Relaxed structures from a DFT study of F on O's site next to a vacancy of O in HfO2 (P21/c)

They can include metastable forms and reference structures, such as a clean host or a free molecule. Learned potentials proposed many of the starting structures, and made any amorphous part.

A periodic cell (FHf48O94, charge +2, net moment 1 μB), relaxed in HSE06:
143
Lattice="-4.2489 10.3633 -5.2169 4.2489 10.3633 5.2169 11.0918 -5.1816 -5.2374" pbc="T T T"
Hf 7.655 5.296 -8.881
O 6.168 6.503 -7.947
O 6.667 3.856 -7.724
O 6.657 9.022 -7.737
O 8.526 6.106 -7.111
O 8.493 11.231 -7.058
O 8.47 0.869 -7.029
O 3.363 6.049 -7.036
Hf 5.092 10.142 -6.753
Hf 5.058 4.964 -6.736
Hf 7.273 2.351 -6.293
Hf 2.198 7.565 -6.323
Hf 7.307 7.558 -6.319
O 9.053 -1.734 -6.043
O 3.906 3.453 -6.018
O 8.996 3.458 -6.029
O -1.213 8.643 -6.023
O 3.914 8.644 -6.033
O 9.012 8.66 -6.026
O 10.88 6.436 -5.453
O 10.965 -3.935 -5.319
O 5.721 1.245 -5.321
O 10.85 1.249 -5.346
O 5.743 6.435 -5.341
O 0.626 6.457 -5.339
O 0.593 11.636 -5.255
O 5.735 11.614 -5.341
O 10.847 11.604 -5.349
O 6.212 3.915 -5.115
O 1.108 9.109 -5.128
O 6.227 9.097 -5.117
O 8.075 6.864 -4.463
O 8.042 1.71 -4.427
O 2.942 6.911 -4.431
F -2.111 12.068 -4.382
O 2.937 12.087 -4.435
O 8.042 12.061 -4.441
Hf 4.669 7.974 -4.152
Hf 9.761 7.991 -4.158
Hf 9.738 13.138 -4.155
Hf -0.36 13.274 -4.189
Hf 9.767 -2.375 -4.146
Hf 4.642 2.801 -4.127
Hf 9.763 2.788 -4.125
Hf -0.468 7.997 -4.148
Hf 4.664 13.171 -4.144
Hf 6.87 0.204 -3.698
Hf 11.99 0.212 -3.719
Hf 1.766 5.425 -3.711
Hf 6.881 5.386 -3.706
Hf 12 5.382 -3.718
Hf 1.816 10.541 -3.737
Hf 6.863 10.57 -3.7
Hf 11.982 10.582 -3.706
Hf 6.884 15.756 -3.719
O 8.595 -0.877 -3.428
O 3.468 4.314 -3.411
O 8.591 4.298 -3.422
O -1.634 9.542 -3.431
O 3.49 9.496 -3.43
O 8.577 9.466 -3.413
O 3.484 14.67 -3.411
O 8.602 14.665 -3.418
O 10.441 6.508 -2.774
O 5.299 1.333 -2.697
O 10.426 1.325 -2.735
O 0.198 6.549 -2.722
O 5.31 6.511 -2.735
O 5.288 11.694 -2.726
O 10.412 11.703 -2.723
O 5.315 16.878 -2.741
O 5.784 -1.331 -2.51
O 5.784 3.846 -2.502
O 10.905 3.842 -2.514
O 0.676 3.862 -2.511
O 5.766 9.032 -2.497
O 10.901 9.03 -2.518
O 0.646 9.099 -2.502
O 0.663 14.096 -2.522
O 5.799 14.207 -2.51
O 2.49 0.887 -1.767
O 7.621 0.867 -1.816
O 12.743 6.044 -1.824
O 2.505 6.07 -1.819
O 7.627 6.068 -1.829
O 2.406 11.236 -1.849
O 7.612 11.235 -1.822
O 2.507 16.404 -1.803
Hf 4.223 4.997 -1.555
Hf 4.208 -0.21 -1.526
Hf -0.908 4.985 -1.523
Hf 9.342 4.972 -1.544
Hf -0.947 10.092 -1.488
Hf 9.327 10.14 -1.536
Hf 4.21 10.159 -1.524
Hf -0.902 15.319 -1.529
Hf 4.255 15.344 -1.535
Hf 1.289 2.421 -1.164
Hf 6.467 2.374 -1.103
Hf 11.55 2.368 -1.107
Hf 1.324 7.569 -1.083
Hf 6.446 7.567 -1.101
Hf 11.567 7.556 -1.114
Hf 6.438 12.735 -1.092
Hf 1.324 17.908 -1.082
Hf 1.386 12.781 -1.02
O 3.039 3.464 -0.783
O 8.161 3.469 -0.819
O 13.267 3.453 -0.821
O 3.027 8.669 -0.803
O 8.153 8.657 -0.796
O 3.074 13.841 -0.789
O 10.001 6.445 -0.139
O 4.883 6.457 -0.127
O 4.853 11.627 -0.12
O 0.273 3.902 0.107
O 10.472 3.922 0.095
O 5.374 3.963 0.097
O 0.222 9.089 0.124
O 5.346 9.12 0.106
O 10.482 9.102 0.095
O 0.248 14.29 0.11
O 5.369 14.305 0.106
O 0.221 19.441 0.121
O 2.078 6.891 0.785
O 7.196 6.912 0.793
O 12.322 6.886 0.774
O 2.084 12.092 0.826
O 7.165 12.084 0.811
O 2.061 17.283 0.815
Hf 3.793 7.979 1.078
Hf 8.919 7.999 1.074
Hf 3.808 13.189 1.087
Hf 6.058 5.434 1.518
Hf 6.007 10.571 1.524
O 2.609 4.276 1.799
O 2.619 9.486 1.814
O 7.722 9.498 1.816
O 2.621 14.694 1.803
O 4.454 6.484 2.487
O 4.444 11.713 2.499
O 4.918 9.019 2.725
Hf 3.354 10.134 3.699

A periodic cell (FHf48O94, charge +1), relaxed in HSE06:
143
Lattice="-4.2489 10.3633 -5.2169 4.2489 10.3633 5.2169 11.0918 -5.1816 -5.2374" pbc="T T T"
Hf 7.732 5.395 -8.932
O 6.172 6.531 -7.95
O 6.657 3.849 -7.731
O 6.654 9.055 -7.729
O 8.47 11.258 -7.09
O 8.496 0.868 -7.041
O 8.475 6.048 -7.036
O 3.367 6.053 -7.039
Hf 5.084 4.965 -6.757
Hf 5.055 10.147 -6.737
Hf 7.318 2.374 -6.32
Hf 2.186 7.549 -6.31
Hf 7.301 7.553 -6.304
O 9.012 -1.731 -6.047
O 9.059 3.44 -6.048
O 3.913 3.468 -6.027
O -1.203 8.643 -6.032
O 3.905 8.631 -6.024
O 9.013 8.657 -6.041
O 10.855 6.429 -5.353
O 5.741 11.626 -5.392
O 10.852 11.611 -5.355
O 10.847 -3.939 -5.35
O 10.95 1.25 -5.286
O 5.752 1.26 -5.342
O 0.619 6.437 -5.33
O 5.737 6.433 -5.338
O 0.624 11.632 -5.34
O 6.233 3.92 -5.121
O 1.104 9.114 -5.116
O 6.212 9.102 -5.114
O 8.081 1.7 -4.437
O 2.925 6.9 -4.411
O 8.052 6.897 -4.437
O -2.189 12.094 -4.409
O 2.943 12.077 -4.437
O 8.059 12.06 -4.437
Hf 9.736 -2.399 -4.16
Hf -0.47 7.992 -4.153
Hf 9.769 7.984 -4.151
Hf 4.654 13.173 -4.151
Hf 9.765 13.164 -4.15
Hf 4.662 2.817 -4.142
Hf 9.781 2.801 -4.145
Hf 4.648 7.979 -4.134
Hf -0.471 13.179 -4.141
Hf 11.894 0.131 -3.662
Hf 6.876 0.215 -3.715
Hf 1.755 5.393 -3.692
Hf 6.876 5.39 -3.71
Hf 12.003 5.39 -3.722
Hf 1.761 10.593 -3.714
Hf 6.881 10.572 -3.711
Hf 11.988 10.571 -3.714
Hf 6.866 15.751 -3.706
O 8.598 -0.875 -3.423
O 3.474 4.321 -3.41
O 8.595 4.306 -3.433
O -1.632 9.504 -3.42
O 3.465 9.481 -3.409
O 8.588 9.479 -3.419
O 3.474 14.667 -3.417
O 8.589 14.667 -3.424
O 5.315 1.337 -2.735
O 0.183 6.531 -2.712
O 5.309 6.511 -2.727
O 10.429 6.496 -2.748
O 0.193 11.702 -2.73
O 5.308 11.689 -2.75
O 10.433 11.693 -2.737
O 5.301 16.875 -2.73
O 5.797 -1.336 -2.508
O 10.88 3.783 -2.528
O 0.673 3.853 -2.492
O 5.785 3.853 -2.509
O 0.675 9.032 -2.514
O 5.78 9.025 -2.5
O 10.899 9.019 -2.519
O 0.661 14.22 -2.502
O 5.784 14.206 -2.507
O 2.514 0.881 -1.81
O 7.626 0.887 -1.83
O 12.73 6.034 -1.836
O 2.487 6.068 -1.773
O 7.624 6.052 -1.825
O 2.501 11.235 -1.82
O 7.62 11.235 -1.82
O 2.497 16.408 -1.811
Hf 4.231 -0.214 -1.533
Hf -0.896 4.954 -1.519
Hf 4.215 4.976 -1.528
Hf 9.332 4.956 -1.542
Hf 9.338 10.148 -1.537
Hf -0.904 10.161 -1.53
Hf 4.214 10.152 -1.54
Hf -0.902 15.334 -1.531
Hf 4.218 15.327 -1.528
Hf 1.3 7.608 -1.155
Hf 1.325 2.373 -1.084
Hf 6.436 2.384 -1.101
Hf 11.558 2.37 -1.111
Hf 11.544 7.545 -1.113
Hf 6.459 7.551 -1.107
Hf 1.325 12.741 -1.092
Hf 6.447 12.741 -1.103
Hf 1.331 17.915 -1.082
O 3.037 3.469 -0.806
O 8.148 3.474 -0.811
O 13.282 3.458 -0.817
O 3.041 8.629 -0.769
O 8.162 8.643 -0.814
O 3.04 13.824 -0.803
O 9.979 6.435 -0.132
O 4.865 6.459 -0.115
O 4.883 11.624 -0.129
O 0.211 3.897 0.113
O 5.35 3.937 0.102
O 10.467 3.926 0.095
O 0.276 9.087 0.107
O 5.378 9.127 0.11
O 10.473 9.103 0.094
O 0.241 14.28 0.11
O 5.355 14.291 0.11
O 0.248 19.463 0.109
F 2.133 6.881 0.832
O 7.177 6.908 0.794
O 12.288 6.885 0.773
O 2.08 12.063 0.793
O 7.194 12.102 0.791
O 2.07 17.261 0.798
Hf 8.906 7.987 1.074
Hf 3.915 8.051 1.096
Hf 3.792 13.167 1.078
Hf 6.015 5.394 1.518
Hf 6.04 10.613 1.521
O 2.605 4.34 1.791
O 2.612 9.438 1.811
O 7.739 9.503 1.795
O 2.617 14.668 1.814
O 4.44 6.539 2.485
O 4.447 11.698 2.49
O 4.95 9.043 2.709
Hf 3.357 10.14 3.697

A periodic cell (FHf48O94, net moment 1 μB), relaxed in HSE06:
143
Lattice="-4.2489 10.3633 -5.2169 4.2489 10.3633 5.2169 11.0918 -5.1816 -5.2374" pbc="T T T"
Hf 7.592 5.404 -8.822
O 6.645 3.822 -7.721
O 6.621 9.042 -7.719
O 8.489 11.226 -7.056
O 8.472 0.857 -7.034
O 8.46 6.033 -7.029
O 3.37 6.062 -7.038
Hf 5.075 10.141 -6.753
Hf 5.075 4.974 -6.746
Hf 7.303 7.562 -6.375
Hf 7.296 2.365 -6.311
Hf 2.184 7.561 -6.313
O 9.072 -1.747 -6.039
O 3.914 3.427 -6.031
O 9.018 3.453 -6.033
O 9.038 8.636 -6.048
O -1.215 8.656 -6.019
O 3.887 8.66 -6.019
O 10.857 6.426 -5.355
O 5.739 6.457 -5.396
O 10.848 11.605 -5.351
O 10.924 -3.927 -5.335
O 5.739 1.247 -5.342
O 10.854 1.239 -5.347
O 0.624 6.446 -5.338
O 0.625 11.642 -5.338
O 5.73 11.627 -5.346
O 6.217 3.926 -5.11
O 1.096 9.121 -5.113
O 6.211 9.115 -5.12
O 8.052 1.713 -4.43
O 2.941 6.898 -4.432
O 8.057 6.884 -4.441
F -2.062 12.026 -4.436
O 2.929 12.092 -4.423
O 8.047 12.06 -4.447
Hf 4.659 7.992 -4.155
Hf 9.759 7.973 -4.156
Hf 9.751 13.16 -4.151
Hf 9.838 -2.422 -4.106
Hf 4.65 2.798 -4.142
Hf 9.765 2.802 -4.147
Hf -0.49 8.019 -4.127
Hf -0.338 13.233 -4.126
Hf 4.657 13.172 -4.143
Hf 6.891 0.199 -3.708
Hf 11.993 0.208 -3.716
Hf 1.754 5.416 -3.713
Hf 6.886 5.401 -3.722
Hf 11.988 5.389 -3.713
Hf 1.764 10.577 -3.7
Hf 6.871 10.572 -3.712
Hf 11.98 10.571 -3.716
Hf 6.883 15.763 -3.711
O 8.598 -0.888 -3.423
O 3.464 4.302 -3.416
O 8.589 4.301 -3.419
O -1.648 9.516 -3.404
O 3.477 9.49 -3.419
O 8.59 9.48 -3.428
O 8.572 14.646 -3.416
O 3.485 14.687 -3.421
O 5.31 6.507 -2.753
O 5.309 1.328 -2.733
O 10.429 1.334 -2.742
O 0.19 6.525 -2.725
O 10.432 6.509 -2.738
O 0.193 11.724 -2.733
O 5.304 11.692 -2.735
O 10.416 11.687 -2.739
O 5.309 16.882 -2.733
O 5.783 -1.332 -2.506
O 5.779 3.844 -2.502
O 10.901 3.847 -2.515
O 0.675 3.85 -2.511
O 0.677 9.038 -2.499
O 5.783 9.022 -2.507
O 10.909 9.022 -2.513
O 0.701 14.228 -2.508
O 5.786 14.207 -2.504
O 2.495 0.89 -1.792
O 7.618 0.877 -1.825
O 12.745 6.049 -1.83
O 2.503 6.054 -1.822
O 7.62 6.055 -1.823
O 2.501 11.231 -1.813
O 7.613 11.223 -1.822
O 2.509 16.433 -1.809
Hf 4.216 -0.205 -1.53
Hf -0.907 4.966 -1.519
Hf 4.215 4.969 -1.546
Hf 9.342 4.972 -1.537
Hf -0.911 10.137 -1.536
Hf 4.22 10.145 -1.532
Hf 9.338 10.141 -1.544
Hf -0.892 15.323 -1.521
Hf 4.227 15.335 -1.531
Hf 1.3 2.419 -1.156
Hf 6.456 2.373 -1.112
Hf 11.547 2.367 -1.108
Hf 1.322 7.556 -1.091
Hf 6.447 7.558 -1.105
Hf 11.588 7.555 -1.091
Hf 1.327 12.731 -1.083
Hf 6.444 12.732 -1.098
Hf 1.317 17.932 -1.073
O 3.046 3.451 -0.777
O 8.161 3.467 -0.814
O 13.254 3.459 -0.824
O 3.041 8.642 -0.807
O 8.161 8.647 -0.81
O 3.043 13.827 -0.814
O 4.883 6.442 -0.131
O 10 6.444 -0.125
O 4.87 11.617 -0.12
O 0.297 3.9 0.113
O 5.379 3.948 0.11
O 10.469 3.926 0.096
O 0.242 9.092 0.113
O 5.355 9.108 0.106
O 10.482 9.1 0.097
O 0.248 14.28 0.108
O 5.352 14.294 0.102
O 0.201 19.456 0.112
O 2.081 6.88 0.79
O 7.194 6.918 0.788
O 12.336 6.872 0.782
O 2.074 12.076 0.794
O 7.175 12.08 0.803
O 2.059 17.27 0.809
Hf 3.788 7.987 1.077
Hf 8.915 7.996 1.073
Hf 3.781 13.172 1.063
Hf 6.037 5.435 1.524
Hf 6.006 10.575 1.519
O 2.611 4.256 1.808
O 2.617 9.483 1.811
O 7.724 9.497 1.805
O 2.618 14.679 1.8
O 4.444 6.521 2.489
O 4.441 11.712 2.491
O 4.925 9.037 2.721
Hf 3.36 10.134 3.708

A periodic cell (FHf48O94, charge -1), relaxed in HSE06:
143
Lattice="-4.2489 10.3633 -5.2169 4.2489 10.3633 5.2169 11.0918 -5.1816 -5.2374" pbc="T T T"
Hf 7.566 5.466 -8.775
O 6.641 3.805 -7.72
O 6.614 9.117 -7.709
O 8.495 11.239 -7.06
O 8.467 0.851 -7.033
O 8.452 5.988 -6.98
O 3.355 6.056 -7.027
Hf 5.082 4.99 -6.75
Hf 5.066 10.144 -6.747
Hf 7.298 7.57 -6.444
Hf 7.291 2.367 -6.317
Hf 2.177 7.561 -6.309
O 9.046 8.632 -6.066
O 9.081 -1.749 -6.037
O 3.919 3.407 -6.037
O 9.025 3.433 -6.035
O -1.215 8.658 -6.019
O 3.868 8.667 -6.009
O 10.917 -3.923 -5.356
O 10.863 6.426 -5.356
O 5.736 6.472 -5.401
O 10.847 11.605 -5.351
O 5.739 1.245 -5.346
O 10.852 1.237 -5.344
O 0.621 6.444 -5.337
O 0.632 11.645 -5.341
O 5.727 11.642 -5.347
O 6.219 3.932 -5.11
O 1.091 9.124 -5.112
O 6.196 9.129 -5.122
F -2.021 12 -4.467
O 8.051 12.056 -4.453
O 8.05 1.712 -4.427
O 2.937 6.902 -4.426
O 8.064 6.88 -4.443
O 2.929 12.096 -4.422
Hf 4.663 7.993 -4.163
Hf 9.749 7.967 -4.165
Hf 9.891 -2.467 -4.057
Hf 4.652 2.799 -4.149
Hf 9.762 2.805 -4.145
Hf -0.498 8.029 -4.12
Hf -0.344 13.236 -4.129
Hf 4.656 13.176 -4.144
Hf 9.755 13.175 -4.144
Hf 6.905 0.192 -3.707
Hf 11.983 0.207 -3.716
Hf 1.75 5.419 -3.712
Hf 6.892 5.414 -3.736
Hf 11.988 5.392 -3.712
Hf 1.763 10.578 -3.7
Hf 6.871 10.574 -3.72
Hf 11.977 10.569 -3.715
Hf 6.885 15.768 -3.71
O 8.593 -0.898 -3.409
O 3.464 4.305 -3.422
O 8.588 4.302 -3.419
O -1.64 9.518 -3.398
O 3.478 9.495 -3.42
O 8.589 9.478 -3.433
O 8.542 14.624 -3.408
O 3.479 14.691 -3.421
O 5.31 6.508 -2.757
O 5.306 1.327 -2.737
O 10.427 1.356 -2.74
O 0.189 6.528 -2.723
O 10.432 6.511 -2.74
O 0.193 11.728 -2.732
O 5.304 11.691 -2.739
O 10.411 11.679 -2.744
O 5.3 16.884 -2.733
O 5.778 -1.332 -2.505
O 5.777 3.845 -2.504
O 0.676 3.851 -2.512
O 10.903 3.859 -2.513
O 0.692 9.036 -2.498
O 5.783 9.02 -2.509
O 10.909 9.021 -2.513
O 0.701 14.231 -2.507
O 5.775 14.204 -2.501
O 2.497 0.893 -1.802
O 7.613 0.888 -1.826
O 2.503 6.054 -1.822
O 7.618 6.059 -1.825
O 12.748 6.051 -1.834
O 2.502 11.235 -1.814
O 7.609 11.214 -1.824
O 2.505 16.437 -1.807
Hf 4.217 4.969 -1.551
Hf 4.214 -0.201 -1.533
Hf -0.912 4.956 -1.509
Hf 9.343 4.979 -1.538
Hf -0.916 10.13 -1.538
Hf 4.221 10.147 -1.536
Hf 9.341 10.139 -1.548
Hf -0.894 15.327 -1.523
Hf 4.223 15.337 -1.531
Hf 1.297 2.419 -1.148
Hf 6.453 2.379 -1.115
Hf 11.548 2.373 -1.108
Hf 1.319 7.555 -1.09
Hf 6.446 7.559 -1.108
Hf 11.607 7.558 -1.079
Hf 1.323 12.733 -1.083
Hf 6.45 12.734 -1.101
Hf 1.31 17.943 -1.065
O 3.053 3.452 -0.785
O 8.156 3.475 -0.813
O 13.245 3.472 -0.818
O 3.041 8.644 -0.81
O 8.159 8.648 -0.812
O 3.041 13.829 -0.814
O 4.882 6.444 -0.135
O 9.994 6.449 -0.127
O 4.869 11.618 -0.123
O 0.317 3.905 0.107
O 10.463 3.932 0.096
O 5.378 3.952 0.11
O 0.243 9.091 0.115
O 5.354 9.109 0.103
O 10.479 9.101 0.097
O 0.249 14.28 0.106
O 5.352 14.295 0.103
O 0.195 19.459 0.108
O 2.081 6.886 0.789
O 7.192 6.92 0.787
O 12.336 6.86 0.781
O 2.077 12.077 0.792
O 7.173 12.081 0.802
O 2.056 17.27 0.811
Hf 3.784 7.992 1.076
Hf 8.916 7.997 1.071
Hf 3.783 13.174 1.064
Hf 6.033 5.44 1.526
Hf 6.005 10.578 1.517
O 2.617 4.27 1.799
O 2.617 9.485 1.81
O 7.722 9.496 1.802
O 2.62 14.68 1.798
O 4.444 6.529 2.488
O 4.444 11.714 2.486
O 4.928 9.041 2.719
Hf 3.367 10.137 3.718
